Relaxed structures: BiMn on amorphous SiO2

The learned potential PET-MAD made the oxide and the electrode by melting and quenching. DFT then relaxed the atoms toward forces of 0.1 eV/Å.

A periodic stack of oxide and electrode (Bi26Mn25O68Si34), relaxed in r2SCAN:
153
Lattice="10.5 0 0 0 10.5 0 0 0 25.9743" pbc="T T T"
O 1.278 3.308 0.032
Si 4.837 1.173 0.107
Si 1.687 7.415 0.2
O 1.213 5.867 0.35
O 5.968 7.782 0.27
O 3.412 1.847 0.414
Si 4.502 8.532 0.422
O 8.447 8.925 0.41
O 7.741 3.292 0.653
Si 2.222 2.653 1.147
Si 7.351 8.001 1.135
O 5.903 1.477 1.276
O 1.28 8.396 1.43
O 8.149 6.669 1.676
Si 7.246 2.202 1.821
O 1.227 1.684 1.966
O 4.153 8.678 1.986
O 8.351 1.05 2.189
O 2.867 3.721 2.194
O 6.817 8.743 2.459
Si 1.013 8.954 2.954
O 9.936 9.457 2.956
Si 5.314 8.848 3.062
Si 8.44 6.294 3.225
O 6.844 2.872 3.258
Si 9.02 0.236 3.456
Si 1.183 1.305 3.542
O 1.798 10.277 3.534
O 9.634 5.22 3.691
O 5.288 10.298 3.745
Si 2.974 3.71 3.821
O 7.063 5.795 3.925
O 1.589 7.721 3.858
O 10.154 1.235 4.1
O 5.078 7.64 4.074
O 1.998 2.481 4.33
O 4.462 3.325 4.292
O 9.07 7.411 4.297
O 2.617 5.207 4.362
Si 5.976 2.899 4.647
O 7.857 10.358 4.559
Si 2.149 6.656 4.955
Si 6.278 10.455 5.031
Si 9.77 6.135 5.108
O 6.029 1.489 5.481
Si 7.04 5.512 5.543
O 6.569 3.981 5.699
Si 4.995 7.715 5.683
O 0.736 6.304 5.764
O 3.371 7.316 5.86
O 5.717 9.212 6.004
O 8.579 5.656 6.136
O 5.982 6.539 6.246
Bi 2.453 0.287 8.009
Bi 9.989 1.473 8.279
Bi 4.33 8.168 9.013
Bi 9.944 8.933 8.967
Bi 6.638 0.571 9.159
Bi 1.325 6.374 9.36
Bi 4.053 2.436 9.584
Bi 7.4 6.916 9.968
Mn 1.985 8.929 10.266
Mn 1.08 0.381 10.507
Bi 0.794 3.126 10.548
Mn 3.686 10.426 10.514
Mn 9.122 0.507 10.711
Mn 6.066 9.131 10.997
Bi 3.878 5.681 11.066
Mn 8.392 9.069 11.279
Mn 6.73 0.417 11.838
Mn 3.924 8.403 11.763
Bi 8.373 2.803 11.938
Bi 9.822 6.427 11.945
Mn 1.809 7.449 11.861
Mn 2.787 1.678 11.995
Mn 0.021 9.225 11.99
Mn 0.226 1.11 12.429
Mn 4.586 0.092 12.529
Mn 2.19 9.97 12.577
Bi 5.139 2.752 12.888
Mn 8.67 0.213 13.038
Bi 6.005 7.122 12.989
Bi 1.992 3.96 13.326
Mn 3.236 6.815 13.588
Mn 1.337 8.097 14.081
Mn 3.935 8.754 14.121
Mn 1.635 1.382 14.261
Bi 8.903 8.296 14.289
Mn 0.362 10.162 14.343
Mn 3.645 0.872 14.38
Bi 6.361 10.437 14.566
Bi 9.453 2.086 14.837
Mn 2.45 9.742 15.496
Bi 4.286 5.225 15.614
Bi 0.355 5.702 15.648
Mn 2.507 7.342 15.902
Mn 0.41 8.427 16.221
Bi 2.246 2.95 16.477
Bi 4.903 8.093 16.8
Bi 4.316 0.804 17.019
Bi 0.257 0.283 17.204
Bi 8.945 7.297 17.543
Mn 2.433 9.201 17.5
Bi 1.425 6.867 18.385
O 2.805 9.711 19.744
O 2.743 2.056 20.02
O 4.084 4.512 20.035
O 7.289 0.379 20.12
O 4.521 7.244 20.191
O 9.367 9.059 20.279
Si 3.979 8.775 20.503
Si 2.384 0.59 20.611
O 5.232 2.215 20.581
O 5.06 9.992 20.624
Si 3.838 3.05 20.734
O 0.785 0.469 20.777
Si 5.948 0.828 20.94
Si 4.396 5.804 21.006
Si 8.033 9.727 20.989
Si 10.309 9.854 21.393
O 6.979 8.665 21.635
O 5.693 5.314 21.933
O 3.124 5.886 22.03
O 3.335 8.524 21.978
O 8.985 0.003 22.108
O 3.148 0.557 22.068
O 3.311 3.338 22.262
O 0.58 8.912 22.441
O 6.502 1.041 22.465
Si 3.524 9.759 23.001
Si 3.036 4.698 23.144
Si 6.367 8.546 23.157
O 5.1 9.582 23.437
Si 5.748 5.543 23.588
O 5.718 7.154 23.578
O 1.612 4.754 23.916
Si 6.851 1.54 23.963
O 7.844 2.818 23.971
O 7.744 8.689 23.98
Si 0.854 9.172 24.02
O 4.335 4.917 24.136
O 2.362 9.806 24.144
O 6.983 5.072 24.564
O 10.104 10.012 24.634
O 5.424 1.806 24.7
O 0.878 7.793 24.823
O 7.644 0.515 24.938
Si 8.543 9.687 24.963
Si 8.071 3.946 25.128
O 9.615 4.534 25.111
Si 0.752 4.654 25.317
O 3.284 7.628 25.823
O 4.626 10.072 25.912

A periodic stack of oxide and electrode (Bi26Mn25O68Si34), relaxed in r2SCAN:
153
Lattice="10.5 0 0 0 10.5 0 0 0 27.2597" pbc="T T T"
O 1.593 6.579 0.116
O 3.813 0.71 0.262
O 2.841 4.274 0.762
O 5.46 9.26 1.009
Si 6.853 8.466 1.146
O 10.218 8.254 1.225
Si 0.694 6.978 1.417
O 8.006 9.537 1.491
Si 4.427 10.4 1.492
O 10.348 5.613 1.673
O 10.218 0.292 2.107
O 1.852 2.029 2.056
O 3.17 9.59 2.124
Si 2.606 3.489 2.185
Si 9.465 9.361 2.16
O 6.703 7.324 2.321
O 5.169 1.008 2.419
O 10.06 3.01 2.548
Si 0.413 1.614 2.742
O 1.625 7.452 2.671
Si 0.044 4.534 2.873
O 3.986 3.247 2.983
O 4.152 7.263 3.023
O 1.653 4.415 3.12
Si 2.913 8.319 3.092
Si 5.637 7.655 3.493
Si 4.744 1.973 3.64
O 9.221 8.787 3.668
O 5.75 9.296 3.791
O 9.835 5.264 4.094
O 0.663 1.169 4.296
O 5.984 2.6 4.496
O 3.82 1.085 4.628
O 2.805 8.987 4.566
O 8.718 2.62 4.769
O 7.441 4.87 5.147
O 5.9 7.338 5.09
Si 7.25 3.23 5.236
Si 9.008 8.679 5.28
Si 8.963 5.478 5.421
Si 6.012 8.98 5.395
Si 3.38 10.246 5.434
O 9.031 7.091 5.734
Si 0.551 0.535 5.789
O 7.553 9.29 5.791
O 10.156 9.666 5.891
O 4.766 9.692 6.185
O 2.074 0.21 6.304
Si 9.228 2.835 6.35
O 9.653 4.428 6.512
O 10.33 1.709 6.709
O 7.614 2.793 6.82
Bi 8.536 10.46 9.28
Bi 1.347 10.008 9.704
Bi 6.124 2.176 9.939
Bi 0.039 3.684 9.97
Bi 5.495 9.623 10.144
Bi 1.358 6.609 10.175
Bi 2.931 2.326 10.753
Bi 3.974 5.439 10.842
Bi 7.82 4.722 11.018
Mn 8.877 1.945 11.118
Bi 9.039 8.08 11.384
Mn 10.022 0.066 11.612
Mn 7.491 0.189 11.909
Mn 0.543 2.146 12.245
Mn 5.016 0.846 12.329
Bi 2.841 9.412 12.325
Mn 7.214 2.361 12.513
Mn 9.441 3.46 13.181
Bi 6.13 8.655 13.23
Mn 0.6 0.151 13.445
Mn 2.721 1.452 13.389
Mn 8.988 1.344 13.749
Bi 4.966 3.411 13.66
Bi 1.539 4.415 13.668
Mn 8.621 9.564 13.684
Mn 6.686 0.786 14.025
Bi 7.819 5.454 14.086
Bi 0.368 8.056 14.19
Mn 4.443 0.268 14.602
Mn 0.593 2.094 14.699
Mn 7.534 2.858 14.92
Mn 2.093 10.445 15.186
Mn 3.068 2.143 15.381
Mn 9.873 4.147 15.354
Bi 3.764 8.284 15.519
Mn 10.098 10.488 15.621
Mn 7.693 0.512 15.906
Mn 5.331 1.705 15.884
Mn 9.327 2.084 16.156
Bi 8.321 8.439 16.207
Mn 1.462 3.59 16.416
Mn 1.225 1.44 16.775
Bi 3.998 4.501 16.831
Bi 8.021 4.955 17.236
Bi 0.486 5.89 17.303
Bi 5.585 9.873 17.377
Bi 1.394 9.222 17.484
Mn 10.383 3.229 17.788
Bi 6.991 2.22 18.026
Bi 3.49 1.827 18.125
Bi 9.664 0.595 18.439
O 0.257 3.538 19.997
O 8.59 4.784 21.018
O 6.116 6.157 21.03
O 2.534 2.693 21.138
O 4.992 1.335 21.156
Si 0.936 2.573 21.22
Si 10.186 4.612 21.17
O 0.491 1.027 21.333
O 0.236 8.771 21.272
O 0.316 6.09 21.469
Si 4.024 2.57 21.721
O 4.792 3.967 21.672
Si 7.61 5.908 21.684
O 8.508 7.249 21.79
Si 10.119 7.456 22.02
Si 0.371 10.143 22.169
O 0.263 3.588 22.327
Si 5.425 5.308 22.29
Si 5.007 0.67 22.664
O 4.296 9.721 22.785
O 6.914 5.206 23.022
O 9.476 10.136 23.032
O 1.678 9.989 23.116
O 3.981 1.872 23.214
O 4.318 5.935 23.26
O 6.41 0.724 23.463
O 10.276 7.774 23.636
Si 3.041 9.471 23.813
O 2.955 7.911 24.226
Si 9.359 9.01 24.232
O 7.926 8.308 24.502
O 0.145 1.965 24.557
Si 4.01 6.744 24.634
Si 6.559 0.843 25.091
O 5.409 7.438 25.086
O 3.376 10.313 25.137
O 8.05 1.398 25.454
O 9.814 9.944 25.506
Si 9.655 1.088 25.582
O 5.281 1.696 25.631
Si 6.686 8.306 25.553
O 3.373 5.723 25.736
O 6.329 9.873 25.72
O 2.572 2.19 25.817
Si 1.014 2.612 25.834
Si 3.775 1.129 25.985
O 1.111 4.229 26.064
Si 2.236 5.192 26.796
O 10.467 1.786 26.861
O 7.156 7.738 26.993

A periodic stack of oxide and electrode (Bi26Mn25O68Si34), relaxed in r2SCAN:
153
Lattice="10.5 0 0 0 10.5 0 0 0 27.643" pbc="T T T"
Si 2.73 6.212 0.014
Si 1.463 10.411 0.342
O 1.151 6.369 0.409
Si 0.117 7.631 0.395
O 0.377 2.914 0.456
O 0.931 8.963 0.778
O 6.154 9.272 0.951
O 3.55 5.403 1.183
Si 3.716 3.775 1.335
O 9.386 7.509 1.432
O 1.483 0.868 1.647
Si 1.03 2.417 1.872
O 4.987 3.17 2.129
O 2.374 3.283 2.105
O 6.846 1.146 2.226
Si 6.564 10.015 2.308
Si 9.017 8.006 2.921
O 7.885 9.21 2.905
Si 6.08 2.372 3.02
O 10.46 2.567 3.09
O 5.123 9.913 3.076
O 10.46 8.36 3.641
O 6.989 3.543 3.671
O 8.489 6.694 3.709
Si 4.423 0.333 4.206
O 2.927 1.03 4.18
O 5.417 1.612 4.311
Si 10.176 3.07 4.628
O 10.215 4.707 4.569
O 4.301 5.655 4.959
Si 9.174 5.911 4.959
O 1.938 6.739 4.99
Si 0.706 7.829 4.998
O 8.698 2.764 5.333
Si 7.345 3.766 5.252
O 4.273 9.755 5.397
O 0.888 2.352 5.468
Si 2.407 1.768 5.574
O 1.385 9.161 5.613
O 7.924 5.216 5.699
O 3.403 3.032 5.81
O 10.007 7.042 5.794
Si 4.359 4.335 5.996
Si 3.247 6.516 5.961
O 5.906 3.756 6.08
Si 2.879 9.483 6.195
O 2.564 0.55 6.705
O 3.334 7.97 6.765
O 3.491 5.299 7.09
Bi 0.323 5.484 8.792
Bi 0.946 2.462 9.115
Bi 4.369 2.469 9.358
Bi 6.181 5.774 9.38
Bi 7.982 2.966 9.597
Mn 2.514 4.452 10.23
Bi 3.262 6.975 10.304
Bi 8.76 6.861 10.948
Bi 0.48 9.952 10.86
Bi 7.707 0.038 10.998
Mn 4.707 4.466 11.19
Mn 9.923 1.889 11.27
Mn 0.753 5.636 11.441
Mn 5.89 2.749 11.62
Mn 7.167 4.552 11.635
Bi 3.702 0.067 11.69
Mn 1.204 3.33 11.726
Mn 9.485 4.331 11.705
Mn 3.158 2.703 11.813
Mn 8.009 2.397 12.505
Mn 2.831 5.012 12.531
Bi 5.363 6.708 12.698
Mn 1.297 1.099 12.815
Mn 9.576 0.344 13.187
Mn 10.197 2.715 13.429
Bi 1.545 7.403 13.42
Mn 0.567 4.873 13.619
Bi 6.638 0.362 13.957
Bi 4.633 3.326 14.005
Bi 8.757 8.21 14.031
Bi 8.165 4.739 14.143
Mn 1.931 3.055 14.178
Mn 3.273 5.632 14.654
Mn 0.506 9.636 14.681
Mn 8.59 2.031 14.781
Bi 2.969 0.291 14.871
Mn 0.332 1.235 15.109
Mn 8.886 10.437 15.517
Mn 10.363 3.675 15.637
Mn 10.295 5.82 15.586
Mn 1.89 4.875 15.84
Bi 5.052 7.487 15.955
Bi 6.858 3.037 16.817
Bi 1.873 7.418 16.762
Mn 9.447 1.925 16.911
Bi 8.368 7.469 17.049
Bi 1.776 2.483 17.146
Bi 4.128 5.07 17.416
Bi 0.103 10.047 17.512
Bi 7.454 0.19 17.817
Bi 9.248 4.491 17.971
O 7.79 2.361 20.345
O 10.247 0.641 20.85
O 10.215 3.276 20.881
Si 9.28 1.955 21.045
O 0.326 8.376 21.148
O 0.916 5.673 21.482
O 5.876 0.986 21.639
Si 7.009 2.152 21.794
Si 0.006 9.84 21.832
Si 0.196 4.298 22.026
Si 0.893 7.183 22.128
O 8.478 1.791 22.487
O 9.071 9.66 22.526
O 2.359 7.7 22.627
O 6.32 3.262 22.786
O 3.979 9.818 22.762
O 1.286 10.073 22.849
O 9.428 4.775 22.949
Si 5.273 0.254 22.981
O 1.141 3.415 23.02
Si 2.587 9.168 23.315
O 10.433 7.103 23.448
O 6.565 9.958 23.538
Si 8.158 9.826 23.825
O 4.854 1.454 24.004
Si 9.851 5.767 24.175
Si 5.736 2.807 24.255
Si 1.06 3.542 24.639
O 8.306 8.447 24.595
O 8.695 0.507 24.786
O 0.607 5.075 24.944
O 2.685 8.992 24.932
O 4.882 3.946 25.011
O 2.47 3.09 25.241
O 8.637 6.027 25.207
O 6.926 2.415 25.262
O 10.472 2.63 25.386
Si 7.801 1.241 25.913
Si 8.51 7.515 25.855
Si 3.612 3.908 26.014
O 5.015 9.056 26.131
O 3.039 5.387 26.296
Si 3.433 8.99 26.378
O 6.976 0.057 26.593
O 9.927 7.792 26.587
O 7.248 7.802 26.814
O 0.453 0.565 26.911
Si 10.281 2.034 26.87
Si 6.355 9.149 27.015
O 8.693 1.907 27.074
O 3.235 7.694 27.32
O 2.908 10.243 27.27
O 3.883 3.205 27.453

A periodic stack of oxide and electrode (Bi26Mn25O68Si34), relaxed in r2SCAN:
153
Lattice="10.5 0 0 0 10.5 0 0 0 25.9963" pbc="T T T"
O 3.731 8.94 0.047
Si 7.826 4.179 0.441
O 6.55 5.174 0.407
Si 5.019 5.617 0.712
O 3.18 2.251 0.898
O 0.613 2.999 0.877
O 9.196 4.911 0.893
O 9.205 9.798 1.265
O 1.197 5.527 1.443
O 7.611 2.965 1.504
O 4.891 7.017 1.53
Si 3.876 8.279 1.528
Si 0.063 4.371 1.56
O 4.38 4.482 1.663
Si 4.001 2.978 2.079
O 2.433 7.805 2.079
O 10.274 7.59 2.197
O 5.337 2.106 2.322
Si 1.195 6.837 2.407
O 4.459 9.458 2.464
Si 9.624 9.003 2.614
Si 6.829 2.48 2.841
O 10.29 4.171 3.154
O 2.999 3.08 3.342
O 8.251 8.904 3.463
O 0.257 9.689 3.55
O 7.665 1.302 3.63
O 1.213 6.273 3.939
O 7.518 6.382 3.888
O 6.627 3.654 3.957
Si 4.745 9.623 4.031
O 0.875 1.597 4.114
Si 7.342 7.95 4.372
O 5.169 0.626 4.475
Si 0.375 4.974 4.45
O 5.849 8.527 4.472
Si 2.045 2.635 4.553
Si 0.388 0.208 4.796
O 3.352 9.484 4.852
Si 8.096 1.137 5.223
O 1.369 3.95 5.222
O 9.64 5.437 5.389
Si 8.135 6.012 5.388
O 9.436 0.328 5.454
O 2.933 1.774 5.584
Si 6.852 3.521 5.566
O 8.217 2.658 5.782
Si 2.96 0.168 5.919
O 7.977 7.583 5.867
Si 5.474 1.023 6.045
O 1.372 10.313 6.053
O 6.977 0.412 6.178
O 5.623 2.647 6.206
O 7.128 4.993 6.157
O 4.295 0.269 6.91
Bi 5.059 5.991 8.649
Bi 1.569 6.314 8.697
Bi 8.958 6.937 9.171
Bi 2.816 8.967 9.952
Bi 10.109 9.928 9.968
Bi 6.774 3.932 10.115
Bi 3.247 4.107 10.212
Bi 6.123 8.499 10.24
Bi 9.997 4.277 10.358
Mn 0.65 7.591 11.148
Mn 2.74 6.532 11.298
Mn 5.33 6 11.552
Bi 1.072 1.531 11.708
Mn 7.879 5.973 11.71
Mn 8.699 8.143 11.694
Bi 7.685 0.458 11.761
Bi 4.287 0.457 12.019
Mn 10.436 6.143 12.312
Mn 4.179 8.058 12.303
Mn 1.671 9.477 12.538
Mn 6.463 7.7 12.791
Bi 5.308 3.55 12.898
Mn 10.361 8.494 13.239
Mn 3.919 5.832 13.363
Mn 2.117 7.229 13.408
Bi 8.614 4.151 13.518
Bi 1.646 4.411 13.502
Mn 8.601 7.025 13.705
Mn 6.459 5.857 13.831
Mn 8.114 9.292 13.752
Mn 5.761 9.609 13.828
Mn 3.322 9.335 14.15
Bi 10.256 0.476 14.38
Mn 4.729 7.554 14.642
Mn 0.278 6.67 14.816
Mn 1.267 8.722 15.152
Bi 7.038 1.029 15.334
Mn 6.924 7.906 15.258
Bi 3.629 1.262 15.405
Mn 2.673 6.709 15.526
Mn 9.439 8.328 15.524
Bi 4.669 4.788 15.839
Mn 5.218 9.522 15.984
Bi 8.35 5.788 16.218
Mn 3.207 8.666 16.42
Bi 1.232 4.601 16.621
Bi 1.289 0.22 17.267
Bi 7.734 9.46 17.433
Bi 5.219 7.258 17.533
Bi 0.864 7.531 17.605
Bi 4.196 10.494 18.285
O 5.213 4.152 19.231
O 2.884 2.459 20.205
O 7.764 3.448 20.24
O 0.095 3.462 20.28
Si 3.989 3.718 20.286
O 2.69 4.761 20.439
Si 6.335 4.227 20.483
O 9.289 1.246 20.671
O 0.198 9.322 20.737
Si 1.669 3.477 20.767
Si 9.163 2.86 20.883
O 6.684 5.752 20.948
O 8.904 7.164 21.075
O 5.155 3.6 21.485
Si 10.024 0.114 21.552
Si 9.877 8.274 21.725
Si 7.663 6.559 21.957
O 1.555 3.25 22.365
O 9.054 9.571 22.391
O 9.005 3.108 22.472
O 0.538 0.804 22.609
O 7.062 7.843 22.737
O 0.252 7.513 22.854
O 8.176 5.53 23.084
O 2.505 5.468 23.156
Si 8.946 4.228 23.638
Si 1.519 4.27 23.599
O 3.675 7.713 23.668
O 5.396 9.708 23.816
O 10.48 4.636 23.963
Si 6.722 8.726 24.05
Si 0.803 0.379 24.157
O 1.464 9.408 24.17
Si 3.044 6.394 24.35
Si 0.715 7.98 24.347
Si 4.537 8.618 24.685
O 8.143 3.657 24.922
O 7.758 9.535 24.948
O 9.921 0.367 24.988
O 1.759 1.347 24.972
O 2.208 3.796 24.969
O 1.679 6.921 25.076
O 5.895 7.748 25.075
O 9.933 8.206 25.293
O 4.093 5.733 25.375
Si 9.187 9.601 25.66
Si 1.913 2.584 25.979

A periodic stack of oxide and electrode (Bi26Mn25O68Si34), relaxed in r2SCAN:
153
Lattice="10.5 0 0 0 10.5 0 0 0 26.9714" pbc="T T T"
O 5.527 4.571 0.115
Si 0.557 6.235 0.312
O 1.195 1.95 0.506
Si 0.257 3.291 0.674
O 4.435 8.197 0.739
O 7.192 9.748 0.804
O 0.786 4.777 0.999
O 0.715 9.884 1.015
O 0.088 7.329 1.421
Si 5.435 5.274 1.554
O 6.678 6.383 1.713
O 3.945 5.88 1.77
O 9.672 3.036 1.865
Si 3.778 7.493 2.025
Si 0.808 8.643 2.061
O 6.177 0.964 2.326
O 2.322 8.125 2.319
Si 7.303 10.247 2.307
O 8.794 0.313 2.616
O 6.013 4.452 2.882
Si 7.153 5.654 3.124
O 8.679 5.14 3.173
Si 9.468 3.733 3.317
O 4.654 7.762 3.327
O 7.023 9.047 3.383
O 0.121 9.18 3.45
Si 5.362 1.218 3.675
Si 9.884 0.098 3.813
O 0.581 1.225 3.984
O 3.999 2.042 4.011
O 0.426 3.844 4.062
Si 5.982 8.041 4.172
O 4.948 10.235 4.183
O 8.588 2.798 4.293
O 6.84 6.656 4.353
O 6.424 1.756 4.758
Si 0.776 2.535 4.976
O 9.002 0.323 5.191
Si 3.568 1.871 5.609
Si 8.783 1.896 5.646
O 2.192 2.654 5.717
O 5.377 8.386 5.69
Si 4.851 9.916 5.78
O 3.461 0.273 6.079
O 10.219 2.401 6.207
Si 6.186 1.727 6.366
O 4.764 2.513 6.557
O 5.941 0.164 6.74
O 7.669 2.187 6.814
Bi 8.923 0.46 9.616
Bi 9.883 3.34 9.628
Bi 6.764 4.201 9.919
Bi 5.582 1.103 10.081
Bi 1.756 0.992 10.204
Bi 3.529 3.647 10.552
Bi 8.971 5.872 11.341
Bi 7.045 8.753 11.342
Mn 7.786 2.167 11.463
Bi 3.516 9.17 11.637
Mn 8.801 0.331 12.279
Mn 3.626 1.337 12.344
Mn 5.667 2.881 12.355
Bi 10.407 8.662 12.615
Mn 6.039 0.508 12.704
Bi 5.549 6.016 12.675
Bi 10.138 2.849 12.827
Mn 1.429 0.4 12.894
Mn 7.55 4.112 12.851
Bi 3.102 3.958 13.667
Mn 5.793 8.547 13.864
Mn 7.826 9.602 13.862
Mn 7.56 1.551 14.002
Mn 3.908 10.22 14.023
Mn 10.005 0.366 14.271
Mn 4.982 1.95 14.252
Mn 2.51 1.537 14.38
Bi 3.105 7.374 14.364
Mn 5.874 4.16 14.629
Bi 8.329 6.365 14.681
Mn 7.884 3.728 14.865
Mn 6.035 10.469 15.131
Mn 9.484 8.763 15.193
Mn 5.659 6.651 15.488
Bi 1.588 9.848 15.726
Mn 7.108 8.493 15.887
Mn 8.167 0.108 16.03
Mn 6.267 1.997 16.14
Mn 4.749 8.762 16.072
Mn 4.012 0.669 16.194
Bi 9.754 2.275 16.172
Bi 0.422 6.381 16.564
Bi 2.31 2.879 16.763
Bi 6.714 4.556 17.229
Bi 3.609 6.239 17.333
Mn 5.987 10.308 17.371
Bi 9.376 8.767 17.886
Bi 6.376 7.849 18.412
Bi 3.491 9.502 18.391
Bi 4.781 2.091 18.504
Bi 7.85 1.219 18.559
O 8.653 4.449 19.863
O 0.582 3.027 20.25
O 0.55 5.755 20.206
Si 10.197 4.375 20.484
O 1.755 0.603 21.192
O 1.786 8.23 21.24
Si 8.059 4.762 21.401
Si 1.224 6.664 21.423
Si 0.864 1.972 21.481
O 7.936 6.372 21.556
O 8.889 8.809 21.561
O 9.874 1.245 21.692
O 6.725 4.032 21.944
O 2.372 5.621 21.944
O 9.532 4.313 22.028
Si 1.662 9.684 22.048
Si 9.355 10.26 22.219
O 10.487 6.864 22.428
Si 8.951 7.366 22.351
O 1.653 2.999 22.569
O 4.166 3.796 22.804
O 7.96 0.076 22.947
Si 2.616 4.322 22.922
O 0.249 9.738 22.89
Si 5.733 3.513 23.152
O 2.725 9.866 23.253
O 6.069 1.927 23.405
O 8.503 7.258 23.897
Si 7.354 1.125 23.991
O 8.565 2.167 24.323
O 2.367 5.066 24.386
O 6.086 4.276 24.523
O 1.833 7.847 24.545
Si 2.293 9.421 24.759
Si 2.557 6.499 25.154
O 4.133 6.864 25.33
O 7.091 0.292 25.358
Si 8.662 6.956 25.475
O 1.256 10.441 25.514
O 3.638 9.454 25.641
O 6.09 8.475 25.709
Si 8.895 2.391 25.887
O 7.571 5.841 25.931
Si 6.723 4.464 25.991
O 10.056 6.328 26.016
Si 4.574 8.226 26.11
O 8.585 8.47 26.079
O 10.078 3.445 26.171
Si 7.284 9.424 26.222
O 9.499 0.981 26.525
O 7.557 3.133 26.461
O 2.029 6.502 26.684
Si 0.562 0.542 26.87

A periodic stack of oxide and electrode (Bi26Mn25O68Si34), relaxed in r2SCAN:
153
Lattice="10.5 0 0 0 10.5 0 0 0 24.9949" pbc="T T T"
Si 5.951 4.605 0.17
O 8.343 2.359 0.349
Si 3.215 5.732 0.326
O 2.332 4.401 0.682
Si 3.404 0.029 0.801
O 4.715 5.399 0.784
Si 10.209 6.91 0.846
O 4.751 9.59 0.753
O 7.333 9.758 0.827
O 10.479 5.316 0.924
O 8.592 7.091 0.91
O 2.771 7.038 1.139
O 0.278 2.632 1.166
O 7.158 4.771 1.246
O 2.131 9.608 1.161
Si 0.925 4.118 1.433
Si 9.289 2.117 1.639
O 3.52 1.185 1.948
Si 7.761 6.114 1.901
O 0.482 7.746 2.022
Si 2.045 8.212 1.957
O 9.153 0.555 2.166
Si 7.661 10.346 2.294
O 6.707 1.119 2.558
O 6.55 6.924 2.596
O 8.792 3.099 2.825
O 8.896 5.818 3.007
O 1.044 4.16 3.051
O 5.029 2.995 3.289
Si 3.829 1.831 3.417
O 2.824 8.532 3.364
O 7.32 9.256 3.476
O 2.817 6.034 3.79
Si 6.127 1.879 3.858
Si 6.668 7.811 3.943
O 2.454 2.243 4.166
O 4.857 0.929 4.383
Si 8.802 3.108 4.444
Si 1.243 3.297 4.411
Si 3.498 7.443 4.379
O 5.112 7.753 4.536
Si 9.028 6.055 4.59
O 7.397 2.299 4.808
O 10.323 2.557 4.801
O 0.086 6.465 4.918
O 7.813 7.127 4.935
Si 1.677 6.008 5.033
O 8.685 4.563 5.163
O 1.623 4.444 5.521
O 2.567 7.229 5.764
Bi 6.65 3.51 8.242
Bi 7.136 9.64 8.18
Bi 10.03 2.976 8.272
Bi 8.801 6.168 8.563
Bi 10.144 10.365 8.905
Bi 4.665 6.226 8.984
Bi 4.545 1.354 9.115
Bi 2.597 3.894 9.486
Mn 8.003 1.368 9.827
Mn 7.5 7.766 10.311
Mn 6.745 5.327 10.358
Bi 4.887 8.976 10.449
Mn 8.361 3.589 10.479
Mn 0.019 4.622 10.455
Bi 0.576 7.33 10.506
Mn 10.148 2.161 10.874
Mn 7.506 9.963 10.858
Mn 6.13 2.857 10.971
Bi 1.855 0.549 11.211
Mn 4.782 4.673 11.345
Mn 8.851 5.862 11.354
Mn 5.898 0.761 11.53
Mn 9.523 10.484 11.563
Mn 3.772 2.534 11.713
Mn 1.471 3.189 11.923
Mn 8.82 8.114 11.862
Mn 8.13 1.873 12.072
Mn 9.649 3.822 12.447
Mn 7.23 4.25 12.393
Bi 2.399 5.656 12.587
Bi 6.08 6.834 12.566
Mn 10.465 1.607 13.136
Mn 5.886 2.292 13.347
Mn 4.868 3.998 13.43
Bi 4.052 0.094 13.5
Bi 0.533 9.338 13.606
Bi 7.64 10.052 13.641
Mn 2.781 2.658 13.856
Bi 9.262 6.07 14.014
Mn 0.792 3.79 14.187
Bi 8.406 2.66 14.736
Mn 3.297 4.412 15.02
Mn 1.5 5.639 15.171
Bi 3.639 7.49 15.255
Bi 1.129 1.549 15.734
Bi 5.853 5.311 15.678
Bi 4.668 2.175 15.897
Bi 0.289 7.777 16.481
Bi 10.426 4.35 16.926
Bi 2.834 5.191 17.62
Bi 2.81 8.293 18.033
O 6.898 9.623 19.058
O 8.778 1.011 19.34
O 1.15 1.308 19.542
O 6.064 6.788 19.514
O 6.325 1.798 19.766
O 3.769 2.056 19.77
Si 7.314 0.514 19.894
Si 6.431 8.313 19.955
O 0.674 5.212 20.126
Si 10.126 1.372 20.165
O 5.246 4.258 20.196
Si 2.421 1.629 20.547
Si 5.124 2.645 20.46
Si 5.865 5.668 20.745
O 9.949 2.882 20.806
O 5.372 9.014 21.031
Si 0.657 3.91 21.175
O 7.576 8.137 21.151
O 10.192 0.211 21.27
O 1.964 2.974 21.347
O 2.455 6.784 21.331
O 7.298 5.239 21.405
Si 0.955 6.23 21.402
O 7.302 0.157 21.513
O 2.766 0.425 21.584
O 0.012 7.49 21.738
O 4.927 6.444 21.833
Si 6.698 9.22 22.035
O 4.971 2.395 22.079
O 0.711 4.961 22.449
Si 3.56 7.06 22.477
Si 10.161 0.037 22.852
O 7.343 2.396 22.912
Si 7.838 5.32 22.937
O 3.393 8.645 22.918
Si 2.654 10.108 22.984
Si 9.712 7.76 23.127
O 8.507 6.734 23.211
O 9.161 9.3 23.211
O 1.083 9.964 23.323
Si 5.839 2.178 23.428
O 8.917 4.181 23.431
O 9.809 1.5 23.455
O 6.371 8.848 23.567
Si 8.673 2.612 23.778
O 6.495 5.291 23.82
O 3.216 6.126 23.756
O 5.826 0.714 24.059
O 3.193 0.508 24.249
O 0.185 7.477 24.4
O 5.471 3.133 24.691
Si 6.069 9.834 24.829
